Relaxed crystal structures

Bi2CuInO6 (C2/m), relaxed in r2SCAN+rVV10:
{"group": "C2/m", "cell": {"a": 9.663, "b": 5.677, "c": 5.8, "beta": 122.23}, "sites": [["Bi", "4i", 0.2571, 0, 0.8531], ["Cu", "2a", 0, 0, 0], ["In", "2d", 0, 0.5, 0.5], ["O", "4i", 0.24, 0, 0.2304], ["O", "8j", 0.0476, 0.2441, 0.8077]]}

Bi2CuInO6 (P21/c), relaxed in r2SCAN+rVV10:
{"group": "P2_1/n", "cell": {"a": 5.407, "b": 5.897, "c": 7.888, "beta": 90.04}, "sites": [["Bi", "4e", 0.9891, 0.0554, 0.2355], ["Cu", "2b", 0.5, 0, 0], ["In", "2c", 0.5, 0, 0.5], ["O", "4e", 0.11, 0.4567, 0.2617], ["O", "4e", 0.6841, 0.2893, 0.0643], ["O", "4e", 0.1815, 0.1735, 0.966]]}

Bi2CuInO6 (Pbam), relaxed in r2SCAN+rVV10:
{"group": "Pbam", "cell": {"a": 7.42, "b": 10.82, "c": 3.427}, "sites": [["Bi", "4h", 0.2338, 0.2331, 0.5], ["Cu", "2c", 0, 0.5, 0], ["In", "2a", 0, 0, 0], ["O", "4g", 0.2747, 0.074, 0], ["O", "4h", 0.9729, 0.1236, 0.5], ["O", "4g", 0.602, 0.1583, 0]]}

Bi2CuInO6 (P-1), relaxed in r2SCAN+rVV10:
{"group": "P-1", "cell": {"a": 3.493, "b": 5.5, "c": 7.123, "alpha": 91.86, "beta": 102.25, "gamma": 88.13}, "sites": [["Bi", "2i", 0.6089, 0.4705, 0.2669], ["Cu", "1b", 0, 0, 0.5], ["In", "1a", 0, 0, 0], ["O", "2i", 0.4616, 0.2463, 0.9677], ["O", "2i", 0.0923, 0.161, 0.2888], ["O", "2i", 0.1423, 0.7043, 0.4]]}

Bi2CuInO6 (P21/c), relaxed in r2SCAN+rVV10:
{"group": "P2_1/c", "cell": {"a": 3.416, "b": 10.805, "c": 7.389, "beta": 98.26}, "sites": [["Bi", "4e", 0.4519, 0.2329, 0.2615], ["Cu", "2a", 0, 0, 0], ["In", "2c", 0, 0, 0.5], ["O", "4e", 0.0005, 0.1604, 0.9053], ["O", "4e", 0.0929, 0.5703, 0.2804], ["O", "4e", 0.4798, 0.6243, 0.9739]]}

Bi2CuInO6 (P1), relaxed in r2SCAN+rVV10:
{"group": "P1", "cell": {"a": 6.829, "b": 5.545, "c": 7.24, "alpha": 92.46, "beta": 103.25, "gamma": 87.3}, "sites": [["Bi", "1a", 0, 0, 0], ["In", "1a", 0.4956, -0.0002, 0.0023], ["Cu", "1a", 0.0135, 0.0012, 0.4932], ["Cu", "1a", 0.489, 0.0043, 0.4923], ["In", "1a", 0.3072, 0.4655, 0.2731], ["Bi", "1a", 0.8017, 0.4664, 0.2712], ["Bi", "1a", 0.6784, 0.5382, 0.7107], ["Bi", "1a", 0.1878, 0.5325, 0.7162], ["O", "1a", 0.2149, 0.2434, 0.9636], ["O", "1a", 0.7346, 0.2331, 0.9486], ["O", "1a", 0.7818, 0.7701, 0.0502], ["O", "1a", 0.2586, 0.7494, 0.0605], ["O", "1a", 0.0697, 0.1651, 0.2784], ["O", "1a", 0.5367, 0.1762, 0.2726], ["O", "1a", 0.9497, 0.8584, 0.7134], ["O", "1a", 0.4377, 0.847, 0.7203], ["O", "1a", 0.0911, 0.6739, 0.4098], ["O", "1a", 0.5711, 0.6867, 0.409], ["O", "1a", 0.9164, 0.3118, 0.5721], ["O", "1a", 0.411, 0.3209, 0.5751]]}

Bi2CuInO6 (P1), relaxed in r2SCAN+rVV10:
{"group": "P1", "cell": {"a": 8.738, "b": 5.412, "c": 5.564, "alpha": 90.01, "beta": 90.09, "gamma": 88.12}, "sites": [["In", "1a", 0.305, 0.233, 0.71], ["Bi", "1a", 0.2963, 0.7201, 0.2169], ["Bi", "1a", 0.7139, 0.2443, 0.7652], ["Bi", "1a", 0.7264, 0.7041, 0.2536], ["Cu", "1a", 0.4884, 0.229, 0.2627], ["Cu", "1a", 0.4902, 0.7385, 0.7615], ["Bi", "1a", 0.0005, 0.2136, 0.3438], ["In", "1a", -0.0001, 0.724, 0.8236], ["O", "1a", 0.0454, -0.1205, 0.1743], ["O", "1a", 0.084, 1.054, 0.6692], ["O", "1a", 0.7649, 0.8534, 0.8934], ["O", "1a", 0.7761, 0.092, 0.4076], ["O", "1a", 0.2228, 0.3347, 0.34], ["O", "1a", 0.2255, 0.5734, 0.8585], ["O", "1a", 0.8986, 0.5011, 0.5608], ["O", "1a", 0.899, 0.4264, 0.0644], ["O", "1a", 0.4286, 0.0223, 0.9816], ["O", "1a", 0.4591, 0.967, 0.4984], ["O", "1a", 0.5209, 0.5218, 0.0565], ["O", "1a", 0.5086, 0.4428, 0.5575]]}

Bi2CuInO6 (P1), relaxed in r2SCAN+rVV10:
{"group": "P1", "cell": {"a": 5.773, "b": 6.064, "c": 7.617, "alpha": 89.25, "beta": 88.32, "gamma": 100.35}, "sites": [["In", "1a", 0.985, 0.06, 0.215], ["Bi", "1a", 0.4726, 0.5689, 0.2164], ["Bi", "1a", -0.0672, 0.9601, 0.7517], ["Bi", "1a", 0.4532, 0.4533, 0.742], ["Cu", "1a", 0.4495, 0.0139, -0.0073], ["Cu", "1a", -0.036, 0.4944, 0.4919], ["Bi", "1a", 0.4589, 0.0171, 0.4845], ["In", "1a", -0.0404, 0.5071, -0.0059], ["O", "1a", 0.062, 0.4147, 0.258], ["O", "1a", 0.3226, 0.9716, 0.2311], ["O", "1a", 0.8506, 0.5495, 0.7259], ["O", "1a", 0.5779, 0.0582, 0.7532], ["O", "1a", 0.5933, 0.3281, 0.0342], ["O", "1a", 0.7701, 0.9006, 0.4279], ["O", "1a", 0.3181, 0.6935, 0.9591], ["O", "1a", 0.184, 0.1824, 0.5612], ["O", "1a", 0.0891, 0.2042, 0.9471], ["O", "1a", 0.279, 0.6881, 0.5446], ["O", "1a", 0.8076, 0.7944, 0.0612], ["O", "1a", 0.6363, 0.354, 0.4483]]}

Bi2CuInO6 (P2/m), relaxed in r2SCAN+rVV10:
{"group": "P2/m", "cell": {"a": 3.824, "b": 5.446, "c": 6.542, "beta": 99.32}, "sites": [["Bi", "2m", 0.3984, 0, 0.2312], ["Cu", "1b", 0, 0.5, 0], ["In", "1f", 0, 0.5, 0.5], ["O", "2l", 0.5, 0.2492, 0.5], ["O", "4o", 0.0704, 0.2735, 0.8042]]}

Bi2CuInO6 (P2/c), relaxed in r2SCAN+rVV10:
{"group": "P2/c", "cell": {"a": 7.115, "b": 5.433, "c": 7.618, "beta": 111.42}, "sites": [["Bi", "4g", 0.2302, 0.4805, 0.4209], ["Cu", "2a", 0, 0, 0], ["In", "2f", 0.5, 0.0076, 0.25], ["O", "4g", 0.1314, 0.2689, 0.1281], ["O", "4g", 0.2233, 0.1926, 0.6324], ["O", "4g", 0.4939, 0.2559, 0.0333]]}

Bi2CuInO6 (C2/m), relaxed in r2SCAN+rVV10:
{"group": "C2/m", "cell": {"a": 12.485, "b": 3.521, "c": 6.36, "beta": 99.33}, "sites": [["Bi", "4i", 0.2373, 0, 0.7484], ["Cu", "2a", 0, 0, 0], ["In", "2d", 0, 0.5, 0.5], ["O", "4i", 0.0301, 0, 0.7221], ["O", "4i", 0.1472, 0, 0.1009], ["O", "4i", 0.3311, 0, 0.4746]]}

Bi2CuInO6 (P1), relaxed in r2SCAN+rVV10:
{"group": "P1", "cell": {"a": 5.324, "b": 5.664, "c": 8.497, "alpha": 89.23, "beta": 89.99, "gamma": 90.35}, "sites": [["In", "1a", 0.98, 0.06, 0.205], ["Bi", "1a", 0.5085, 0.5404, 0.2074], ["Bi", "1a", 0.0209, 0.9264, 0.7909], ["Bi", "1a", 0.4898, 0.4323, 0.7707], ["Cu", "1a", 0.5019, -0.0078, 0.006], ["Cu", "1a", 0.0081, 0.4902, 0.004], ["Bi", "1a", 0.5057, -0.0086, 0.4861], ["In", "1a", 0.0061, 0.4968, 0.4863], ["O", "1a", 0.7065, 0.2813, 0.0414], ["O", "1a", 0.194, 0.1812, 0.976], ["O", "1a", 0.3184, 0.6852, 0.97], ["O", "1a", 0.8234, 0.8117, 0.0275], ["O", "1a", 0.6987, 0.2824, 0.3943], ["O", "1a", 0.8251, 0.8159, 0.3916], ["O", "1a", 0.3441, 0.6773, 0.5705], ["O", "1a", 0.2154, 0.1966, 0.5816], ["O", "1a", 0.1326, 0.4089, 0.258], ["O", "1a", 0.343, 0.9316, 0.2658], ["O", "1a", 0.8711, 0.5489, 0.7199], ["O", "1a", 0.6455, 0.0481, 0.7189]]}

Bi2CuInO6 (P-1), relaxed in r2SCAN+rVV10:
{"group": "P-1", "cell": {"a": 8.834, "b": 7.526, "c": 7.802, "alpha": 89.75, "beta": 90.99, "gamma": 92.39}, "sites": [["Bi", "2i", 0.1943, 0.7852, 0.2754], ["Bi", "2i", 0.2161, 0.2732, 0.2497], ["Bi", "2i", 0.7837, 0.3129, 0.2296], ["In", "2i", 0.7705, 0.7797, 0.2256], ["Cu", "1a", 0, 0, 0], ["Cu", "1b", 0, 0, 0.5], ["Cu", "1c", 0, 0.5, 0], ["Cu", "1g", 0, 0.5, 0.5], ["Bi", "1d", 0.5, 0, 0], ["Bi", "1h", 0.5, 0.5, 0.5], ["In", "1e", 0.5, 0.5, 0], ["In", "1f", 0.5, 0, 0.5], ["O", "2i", -0.0218, 0.5305, 0.2528], ["O", "2i", 0.9688, -0.0549, 0.25], ["O", "2i", 0.0462, 0.7527, -0.0398], ["O", "2i", 0.0615, 0.7523, 0.524], ["O", "2i", 0.6035, 0.9827, 0.2523], ["O", "2i", 0.4444, 0.3996, 0.2526], ["O", "2i", 0.5992, 0.2466, -0.0374], ["O", "2i", 0.6021, 0.2623, 0.5415], ["O", "2i", 0.2744, 0.0905, 0.0473], ["O", "2i", 0.2712, 0.0408, 0.3979], ["O", "2i", 0.7292, 0.5608, 0.0625], ["O", "2i", 0.7158, 0.6064, 0.4365]]}

Bi2CuInO6 (P-1), relaxed in r2SCAN+rVV10:
{"group": "P-1", "cell": {"a": 7.403, "b": 7.698, "c": 9.206, "alpha": 89.92, "beta": 90.78, "gamma": 89.73}, "sites": [["In", "1a", 0, 0, 0], ["In", "1e", 0.5, 0.5, 0], ["Bi", "2i", 0.2157, 0.2555, 0.2937], ["Bi", "2i", 0.2035, 0.2505, 0.7294], ["Bi", "2i", 0.2937, 0.7606, 0.2635], ["Cu", "1b", 0, 0, 0.5], ["Cu", "1f", 0.5, 0, 0.5], ["Cu", "1g", 0, 0.5, 0.5], ["Cu", "1h", 0.5, 0.5, 0.5], ["In", "1c", 0, 0.5, 0], ["In", "1d", 0.5, 0, 0], ["Bi", "2i", 0.2662, 0.7237, 0.7265], ["O", "2i", 0.045, 0.7506, 0.5478], ["O", "2i", 0.0493, 0.5651, 0.7806], ["O", "2i", 0.111, 0.2525, 0.9461], ["O", "2i", 0.1196, 0.9411, 0.7885], ["O", "2i", 0.2432, 0.9623, 0.1108], ["O", "2i", 0.249, 0.0358, 0.4494], ["O", "2i", 0.25, 0.4596, 0.4569], ["O", "2i", 0.2598, 0.5646, 0.096], ["O", "2i", 0.3964, 0.4654, 0.761], ["O", "2i", 0.4606, 0.7556, 0.5636], ["O", "2i", 0.45, 0.1253, 0.7854], ["O", "2i", 0.472, 0.7596, 0.8888]]}

Bi2CuInO6 (P-1), relaxed in HSE06+D3:
{"group": "P-1", "cell": {"a": 3.478, "b": 5.463, "c": 7.079, "alpha": 91.7, "beta": 102.34, "gamma": 88.02}, "sites": [["Bi", "2i", 0.6086, 0.4711, 0.2666], ["Cu", "1b", 0, 0, 0.5], ["In", "1a", 0, 0, 0], ["O", "2i", 0.4606, 0.2468, 0.9681], ["O", "2i", 0.0891, 0.1599, 0.289], ["O", "2i", 0.1364, 0.7055, 0.3997]]}

Bi2CuInO6 (P-1), relaxed in HSE06+D3:
{"group": "P-1", "cell": {"a": 7.504, "b": 7.784, "c": 8.719, "alpha": 88.92, "beta": 87.29, "gamma": 89.83}, "sites": [["Bi", "1a", 0, 0, 0], ["Bi", "1e", 0.5, 0.5, 0], ["Bi", "2i", 0.1855, 0.2714, 0.2839], ["Bi", "2i", 0.2291, 0.2496, 0.7161], ["Bi", "2i", 0.2831, 0.7772, 0.308], ["Cu", "1b", 0, 0, 0.5], ["Cu", "1f", 0.5, 0, 0.5], ["Cu", "1g", 0, 0.5, 0.5], ["Cu", "1h", 0.5, 0.5, 0.5], ["In", "1c", 0, 0.5, 0], ["In", "1d", 0.5, 0, 0], ["In", "2i", 0.2809, 0.7262, 0.7332], ["O", "2i", 0.0268, 0.7529, 0.5163], ["O", "2i", 0.0618, 0.5641, 0.7691], ["O", "2i", 0.0955, 0.2465, 0.9428], ["O", "2i", 0.1084, 0.9373, 0.7841], ["O", "2i", 0.2361, 0.9596, 0.1006], ["O", "2i", 0.2536, 0.0237, 0.4367], ["O", "2i", 0.2537, 0.4602, 0.4508], ["O", "2i", 0.254, 0.5333, 0.0977], ["O", "2i", 0.4084, 0.4515, 0.7768], ["O", "2i", 0.4419, 0.7497, 0.5313], ["O", "2i", 0.4596, 0.1017, 0.7702], ["O", "2i", 0.4825, 0.7509, 0.8987]]}

Bi2CuInO6 (Pbca), relaxed in r2SCAN+rVV10:
{"group": "Pbca", "cell": {"a": 5.669, "b": 11.597, "c": 16.441}, "sites": [["Bi", "8c", 0.0113, 0.2038, 0.179], ["Bi", "8c", 0.0247, 0.1363, 0.941], ["Cu", "8c", 0.1444, 0.5521, 0.7526], ["In", "8c", 0.0422, 0.5477, 0.0902], ["O", "8c", 0.1199, 0.6056, 0.8562], ["O", "8c", 0.1226, 0.097, 0.2923], ["O", "8c", 0.1322, 0.0028, 0.1499], ["O", "8c", 0.155, 0.7011, 0.7137], ["O", "8c", 0.2215, 0.6983, 0.0507], ["O", "8c", 0.2461, 0.5377, 0.4894]]}

YBi2CuO6 (Pbca), no spin, relaxed in r2SCAN+rVV10:
{"group": "Pbca", "cell": {"a": 5.805, "b": 11.64, "c": 16.932}, "sites": [["Bi", "8c", 0.0135, 0.2043, 0.1809], ["Bi", "8c", -0.0018, 0.1387, 0.9378], ["Cu", "8c", 0.1454, 0.5565, 0.7504], ["Y", "8c", 0.0328, 0.5477, 0.0935], ["O", "8c", 0.1278, 0.6114, 0.8506], ["O", "8c", 0.1303, 0.0932, 0.2874], ["O", "8c", 0.1323, -0.0059, 0.1493], ["O", "8c", 0.1533, 0.705, 0.7136], ["O", "8c", 0.2241, 0.7084, 0.0621], ["O", "8c", 0.2584, 0.5452, 0.4956]]}

YBi2CuO6 (P2/m), no spin, relaxed in r2SCAN+rVV10:
{"group": "P2/m", "cell": {"a": 3.853, "b": 5.495, "c": 6.614, "beta": 101.13}, "sites": [["Y", "1a", 0, 0, 0], ["Bi", "2n", 0.3824, 0.5, 0.7279], ["Cu", "1c", 0, 0, 0.5], ["O", "2j", 0.5, 0.256, 0], ["O", "4o", 0.0854, 0.2299, 0.3141]]}

Bi2CuInO6 (Pbca), relaxed in HSE06+D3:
{"group": "Pbca", "cell": {"a": 5.658, "b": 11.496, "c": 16.338}, "sites": [["Bi", "8c", 0.0113, 0.2039, 0.1792], ["Bi", "8c", 0.0231, 0.1366, 0.9415], ["Cu", "8c", 0.145, 0.5521, 0.753], ["In", "8c", 0.0428, 0.5479, 0.09], ["O", "8c", 0.1186, 0.6055, 0.8562], ["O", "8c", 0.1201, 0.0966, 0.2921], ["O", "8c", 0.1337, 0.0018, 0.1502], ["O", "8c", 0.1598, 0.7014, 0.715], ["O", "8c", 0.222, 0.6986, 0.0505], ["O", "8c", 0.2459, 0.5385, 0.4894]]}
